Relaxed crystal structures

ScCoRu (Imma), relaxed in revTPSS:
{"group": "Imma", "cell": {"a": 4.957, "b": 5.013, "c": 7.031}, "sites": [["Sc", "4e", 0, 0.25, 0.626], ["Co", "4c", 0.25, 0.25, 0.25], ["Ru", "4a", 0, 0, 0]]}

ScCoRu (Cmcm), relaxed in r2SCAN:
{"group": "Cmcm", "cell": {"a": 5.058, "b": 8.634, "c": 8.256}, "sites": [["Sc", "8f", 0, 0.3308, 0.0656], ["Co", "4a", 0, 0, 0], ["Co", "4c", 0, 0.835, 0.25], ["Ru", "8g", 0.2423, 0.583, 0.25]]}
